Relaxed surfaces of HgZr11Pb12O36 (P1)

Miller indices refer to the conventional cell with roughly a = 10.2 Å, b = 10.2 Å, c = 10.4 Å, alpha = 80.2°, beta = 80.2°, gamma = 119.7°. A slab's termination, or an adsorbate's site, needn't be the most stable one. Unless it was free, the lattice is the bulk crystal's, which may come from another functional.

A (010) slab (2 Hg, 72 O, 24 Pb and 22 Zr atoms), relaxed in r2SCAN with the first 57 atoms held:
120
Lattice="10.1233 0 0 -1.787 10.1838 0 0 0 31.6928" pbc="T T F"
Pb 8.452 4.386 11.715
O 7.742 9.943 11.791
Zr 5.05 5.834 12.139
O 3.269 4.822 12.193
O 6.652 7.215 12.409
Pb 1.642 6.706 12.503
O 7.783 2.086 12.599
O 2.32 2.126 12.803
Zr 8.395 8.131 12.93
O 0.622 4.535 13.132
Pb 4.959 9.046 13.209
O 6.123 4.505 13.304
Zr 3.373 0.389 13.529
O -0.177 9.524 13.552
O 4.956 1.908 13.677
Pb 0.028 1.121 13.88
O 4.474 6.816 14.12
Zr 6.753 2.631 14.291
O -1.038 6.712 14.253
Pb 3.403 3.566 14.51
O 7.319 9.141 14.529
O 2.864 9.435 14.555
O 8.369 3.908 14.951
Zr -0.018 4.915 15.044
O 1.639 6.439 15.083
Pb 6.702 5.817 15.245
O 2.83 1.283 15.459
O 7.353 1.113 15.553
Hg 3.344 7.329 15.732
O 5.724 3.552 15.961
Pb -0.058 8.107 16.046
O 1.103 3.586 16.122
O 4.935 8.465 16.391
Zr 6.718 9.562 16.432
Pb 5.09 0.343 16.534
O -0.055 0.827 16.517
O -0.56 5.9 16.875
Zr 1.746 1.706 17.119
O 3.971 5.628 17.314
O 2.282 8.143 17.299
Pb 8.46 2.534 17.412
O 7.805 8.178 17.429
O 3.305 2.944 17.894
Zr 5.104 3.985 17.855
O 6.696 5.443 18.006
Pb 1.822 4.947 18.07
O 2.429 0.206 18.337
O 7.888 0.327 18.263
Zr 8.445 6.327 18.552
O 0.614 2.538 18.779
Pb 4.999 7.119 18.781
O 6.223 2.624 18.931
O -0.103 7.695 19.122
Zr 1.692 8.66 19.256
Pb -1.642 9.528 19.485
O 3.241 10.111 19.452
O 9.147 4.882 19.824
O 2.055 2.53 7.068
Pb 0.19 3.5 7.474
O 5.165 3.48 7.766
O 0.924 5.525 7.842
Pb 6.847 0.803 7.865
O 6.335 6.29 7.93
Zr 3.614 2.365 8.226
O 4.615 8.821 8.542
O -1.27 8.119 8.688
O 4.537 0.684 8.844
Zr 6.607 4.52 8.789
O 8.797 0.146 8.996
Pb 2.916 5.88 8.982
Pb 6.624 8.05 9.112
O 8.555 5.145 9.335
Zr -0.132 6.554 9.313
O 1.684 7.884 9.416
O 7.322 2.557 9.51
O 2.817 3.111 9.853
Zr 3.231 9.084 10.074
Pb -0.463 9.678 10.169
O 5.754 4.941 10.479
O 1.169 5.404 10.559
Zr 8.441 1.183 10.746
O 6.595 0.202 10.891
O -0.131 2.659 10.904
Pb 5.205 2.052 11.232
O 4.002 7.511 11.211
O -0.6 7.585 11.268
Zr 1.653 3.537 11.503
O 2.192 10.072 11.618
O 4.706 4.865 19.82
Zr 6.818 0.762 19.976
Pb 3.411 1.735 20.061
O 2.716 7.104 20.084
O 7.435 7.323 20.227
O 1.846 4.355 20.467
O 8.413 2.174 20.579
Zr 0.11 3.17 20.657
Pb 6.954 4.03 20.715
O 0.879 9.704 20.894
O 6.005 9.622 21.093
Zr 3.364 5.468 21.246
O 5.843 1.68 21.675
O 1.174 1.887 21.96
Pb -0.163 6.461 22.087
O 4.788 6.774 22.131
Zr 6.511 7.85 22.185
O 3.808 3.757 22.508
O -0.273 4.251 22.494
O 8.381 9.387 22.55
Zr 0.164 10.061 22.67
O 2.085 5.857 22.927
Pb 8.462 0.659 23.039
Zr 4.835 2.277 23.244
O 7.821 6.48 23.169
O 0.929 8.321 23.371
Pb 1.577 3.584 23.596
O 3.368 1.017 23.691
O 5.785 8.93 23.678
Pb 3.048 7.687 23.787
Hg 7.037 4.789 23.889
O 6.153 3.119 24.502

A (01-1) slab (2 Hg, 72 O, 24 Pb and 22 Zr atoms), relaxed in r2SCAN with the first 46 atoms held:
120
Lattice="10.1233 0 0 3.2025 15.4269 0 0 0 26.207" pbc="T T F"
Pb 10.124 6.6 11.232
Pb 8.316 10.404 11.248
Pb 6.557 14.338 11.237
Pb 1.612 2.728 11.305
O 11.618 14.948 11.442
O 4.884 7.105 11.524
O 6.599 2.939 11.854
O 3.161 10.483 11.876
Zr 8.362 3.829 12.409
Zr 6.656 7.581 12.423
O 10.593 9.658 12.393
Zr 4.96 11.375 12.414
O 3.972 2.083 12.46
Hg 3.199 15.335 12.473
O 9.64 2.315 12.644
O 2.649 5.758 12.563
O 6.078 9.646 12.568
O 9.419 13.513 12.645
O 7.31 5.68 12.755
O 3.827 13.046 12.863
Pb 5.017 4.248 13.105
Pb 3.318 8.167 13.085
Pb 11.801 12.061 13.122
Pb 6.718 0.387 13.162
O 6.552 12.511 13.34
O 9.946 5.018 13.367
O 1.588 0.497 13.647
O 8.258 8.268 13.724
Zr 10.039 9.145 14.234
O 12.261 15.156 14.23
Zr 3.371 1.392 14.283
Zr 1.62 5.286 14.277
Zr 8.301 12.951 14.282
O 5.611 7.514 14.352
O 7.661 15.114 14.358
O 2.22 3.324 14.5
O 7.82 3.518 14.514
O 11.113 7.394 14.479
O 4.428 11.009 14.547
O 9.002 11.045 14.552
Pb 10.08 2.142 14.897
Pb 4.854 13.488 14.907
Pb 8.393 5.947 14.973
Pb 6.632 9.673 15.017
O 4.935 2.557 15.149
O 11.641 10.151 15.217
O 8.594 4.394 7.466
O 5.073 12.009 7.548
Pb 6.593 5.168 7.57
O 6.986 7.292 7.808
Pb 3.061 12.691 7.777
Pb 5.148 0.214 8.03
O 3.483 14.858 8.017
Pb 1.774 7.785 8.222
O 0.769 2.472 8.796
Zr 10 4.385 8.82
O 3.836 6.851 8.79
Zr 8.347 8.271 8.847
O 7.416 10.235 8.846
O 10.285 14.601 8.799
Zr 1.637 0.551 8.875
O 6.258 1.994 8.926
O 9.647 6.638 8.875
O 2.808 9.798 8.908
Zr 6.518 12.101 8.853
O 6.252 14.317 8.873
Pb 8.321 0.977 9.372
O 3.489 1.498 9.403
Pb 4.856 8.761 9.367
O 10.058 9.369 9.449
O 1.582 5.145 9.819
O 8.22 12.797 10.018
O 9.058 4.238 10.518
Zr 3.344 5.906 10.538
Zr 11.709 9.988 10.522
O 5.558 11.926 10.541
Zr 5.067 2.207 10.552
O 4.373 4.188 10.623
O 11.102 11.987 10.63
Zr 9.938 13.655 10.565
O 2.059 7.837 10.677
O 7.764 8.051 10.732
O 1.172 0.371 10.799
O 5.575 0.142 10.957
O 3.214 6.01 15.471
O 12.731 12.752 15.773
O 9.811 13.363 15.849
O 7.04 12.919 16.042
O 7.199 0.822 16.117
Zr 6.74 2.928 16.163
O 10.685 4.897 16.168
O 6.239 5.118 16.234
Zr 3.222 10.719 16.152
Zr 4.99 6.904 16.31
Zr 11.745 14.43 16.284
O 2.879 1.088 16.354
O 3.745 8.706 16.431
O 9.497 9.117 16.444
O 0.131 0.066 16.814
Pb 1.684 7.626 16.755
Pb 9.814 11.183 16.845
Pb 8.442 15.283 16.785
Pb 3.477 3.843 16.866
O 6.609 7.955 17.08
O 8.328 3.467 17.432
O 4.621 11.649 17.596
Zr 1.658 0.671 17.79
O 5.478 2.975 17.829
O 11.754 10.942 17.793
Zr 6.411 12.558 17.826
Zr 10.059 4.18 17.872
Hg 8.266 7.183 17.929
O 4.342 5.896 17.983
O 8.203 11.688 18.182
O 11.514 13.916 18.154
O 1.14 2.558 18.376
O 5.827 14.384 18.47
Pb 6.155 4.869 18.71
O 9.672 5.948 18.735
Pb 2.628 12.425 19.062

A (10-1) slab (2 Hg, 72 O, 24 Pb and 22 Zr atoms), relaxed in r2SCAN with the first 46 atoms held:
120
Lattice="10.191 0 0 -3.1172 15.3573 0 0 0 26.184" pbc="T T F"
Pb 5.138 0.321 11.223
Pb 0.184 11.822 11.24
Pb 6.955 4.13 11.252
Pb 8.558 8.008 11.327
O 1.649 3.577 11.5
O 5.268 11.292 11.456
O 10.096 0.098 11.795
O 3.481 7.795 11.892
O 7.445 0.92 12.39
Zr 3.403 3.049 12.406
O 0.888 8.694 12.439
Zr 7.028 10.882 12.401
Zr -1.415 14.652 12.405
Hg 5.236 6.935 12.456
O 6.695 8.846 12.547
O 2.853 0.969 12.559
O -0.55 4.913 12.596
O 3.039 12.655 12.605
O -2.454 12.796 12.712
O 3.933 4.902 12.923
Pb 0.016 2.619 13.122
Pb 1.893 6.371 13.111
Pb 3.591 10.208 13.073
Pb 5.404 14.117 13.079
O 6.84 5.898 13.229
O 0.199 13.505 13.351
O 5.033 2.366 13.709
O -1.486 10.237 13.719
Zr 6.83 1.609 14.267
O 2.346 3.055 14.335
O 7.906 3.352 14.324
Zr 8.616 5.457 14.277
Zr 0.223 9.303 14.265
O 5.986 10.938 14.296
Zr 1.997 13.123 14.259
O 4.702 7.307 14.414
O 1.362 11.01 14.435
O -0.886 7.37 14.467
O -1.953 14.931 14.494
O 2.698 15.015 14.594
Pb 5.069 4.75 14.919
Pb 7.013 8.718 14.853
Pb 3.356 0.956 14.99
Pb -1.401 12.532 14.976
O 8.54 0.526 15.061
O 1.808 8.12 15.172
O 5.491 6.396 7.466
O -1.226 14.115 7.511
Pb 3.48 5.661 7.568
Pb 6.973 13.372 7.626
O 3.843 3.523 7.795
O 7.431 11.243 7.868
Pb 2.013 10.467 7.964
Pb 8.668 2.946 8.205
O 4.214 0.532 8.826
Zr 5.134 2.486 8.846
O 0.543 3.87 8.788
Zr -1.461 10.149 8.832
O 3.921 11.482 8.764
O -0.03 11.79 8.809
Zr 0.21 14.009 8.836
O 9.744 0.968 8.877
O 6.469 4.129 8.93
Zr 6.838 6.371 8.879
O 7.807 8.238 8.854
O 3.133 8.651 8.91
Pb 1.586 1.964 9.325
O 0.395 9.175 9.314
O 6.883 1.407 9.415
Pb 5.13 9.677 9.378
O 8.521 5.586 9.928
O 1.879 13.329 9.992
Zr 8.519 0.739 10.492
Zr 0.123 4.811 10.542
O 5.851 6.585 10.52
Zr 1.894 8.482 10.517
O -0.775 14.128 10.53
O 1.211 6.494 10.623
Zr 3.605 12.434 10.556
O 4.738 14.127 10.603
O 4.547 2.683 10.727
O 8.994 2.873 10.732
O -1.954 10.428 10.728
O 2.49 10.5 10.95
O 0.001 4.636 15.404
O 3.598 12.502 15.587
O 2.928 5.571 15.811
O 6.703 13.129 16.038
Zr 0.01 0.105 16.097
Zr 3.55 7.743 16.14
Zr 5.201 11.361 16.122
O 0.884 13.11 16.119
Zr 1.834 3.882 16.181
O 7.696 5.586 16.239
O 4.073 9.688 16.217
O 0.661 1.991 16.391
O 6.401 2.032 16.377
O -0.436 9.687 16.533
Pb 8.738 3.231 16.699
Pb 1.649 11.153 16.808
Pb 0.366 6.941 16.869
O 6.827 10.244 16.875
O 3.614 3.122 17.081
Pb 3.82 14.378 17.111
O 5.08 6.784 17.308
O -1.602 14.499 17.55
O 2.411 7.529 17.849
Zr 5.321 2.636 17.873
O 1.229 4.815 17.914
Zr 6.806 6.173 17.864
Zr -1.874 9.767 17.921
O 5.959 15.013 17.852
O 5.013 12.333 18.023
Pb 6.987 13.104 18.204
Hg 0.105 15.287 18.202
O 7.881 7.831 18.439
O 6.298 4.307 18.559
O 4.858 0.917 18.798
Pb 3.062 5.664 18.75
O -1.947 11.552 18.904
